Relaxed surfaces of TaTe5 (Cmcm)

Miller indices refer to the conventional cell with roughly a = 3.7 Å, b = 13.9 Å, c = 13.9 Å. A slab's termination, or an adsorbate's site, needn't be the most stable one. Unless it was free, the lattice is the bulk crystal's, which may come from another functional.

A (010) slab (4 Ta and 20 Te atoms), relaxed in r2SCAN+rVV10:
24
Lattice="3.7961 0 0 0 13.9534 0 0 0 26.7972" pbc="T T F"
Te 0 9.094 7.428
Te 0 11.836 7.428
Te 1.898 3.488 8.378
Te 0 0.94 9.108
Te 0 6.037 9.108
Ta 1.898 10.465 9.106
Ta 0 3.488 10.503
Te 1.898 7.914 10.507
Te 1.898 13.017 10.507
Te 0 10.465 11.225
Te 1.898 2.109 12.172
Te 1.898 4.868 12.172
Te 1.898 9.086 14.625
Te 1.898 11.844 14.625
Te 0 3.488 15.572
Te 1.898 0.937 16.291
Te 1.898 6.04 16.291
Ta 0 10.465 16.294
Ta 1.898 3.488 17.691
Te 0 7.916 17.689
Te 0 13.014 17.689
Te 1.898 10.465 18.419
Te 0 2.117 19.369
Te 0 4.86 19.369

A (041) slab (6 Ta and 30 Te atoms), relaxed in r2SCAN+rVV10:
36
Lattice="3.7961 0 0 1.898 28.8059 0 0 0 28.846" pbc="T T F"
Te 1.898 26.618 8
Te 3.796 0.817 8.102
Ta 3.796 28.11 9.51
Te 1.898 2.082 10.323
Te 1.898 23.654 10.319
Te 3.796 20.959 10.395
Te 1.898 15.371 10.967
Te 3.796 25.749 11.217
Te 1.898 12.724 11.621
Te 1.898 28.253 11.662
Te 1.898 18.727 11.873
Ta 1.898 21.602 12.417
Ta 3.796 14.451 12.935
Te 3.796 23.396 13.619
Te 3.796 17.261 13.683
Te 3.796 7.411 13.852
Te 1.898 10.089 13.975
Te 1.898 1.612 14.432
Te 3.796 20.758 14.414
Te 3.796 12.28 14.871
Te 1.898 14.958 14.994
Te 1.898 5.108 15.163
Te 3.796 27.779 15.227
Ta 1.898 7.919 15.911
Ta 3.796 0.767 16.429
Te 3.796 3.642 16.973
Te 3.796 9.646 17.225
Te 1.898 22.922 17.184
Te 3.796 25.426 17.629
Te 3.796 6.998 17.879
Te 1.898 1.41 18.451
Te 3.796 20.287 18.523
Te 1.898 27.522 18.527
Ta 3.796 23.065 19.336
Te 1.898 21.552 20.744
Te 1.898 24.557 20.846

A (021) slab (4 Ta and 20 Te atoms), relaxed in r2SCAN+rVV10:
24
Lattice="3.7961 0 0 1.898 15.6745 0 0 0 29.9385" pbc="T T F"
Te 3.796 2.808 7.955
Te 1.898 15.526 8.493
Ta 1.898 1.631 9.653
Te 1.898 4.518 9.851
Te 1.898 13.128 11.393
Te 3.796 2.216 11.732
Te 3.796 15.361 11.819
Te 3.796 10.475 12.048
Te 1.898 5.099 13.922
Te 1.898 8.623 13.939
Ta 1.898 11.556 13.881
Te 3.796 13.567 14.669
Te 1.898 2.7 15.27
Te 3.796 7.644 16
Te 3.796 11.168 16.017
Ta 3.796 4.711 16.058
Te 1.898 5.792 17.89
Te 1.898 0.906 18.12
Te 1.898 14.051 18.206
Te 3.796 3.139 18.546
Te 3.796 11.749 20.088
Ta 3.796 14.636 20.286
Te 3.796 0.741 21.445
Te 1.898 13.459 21.984
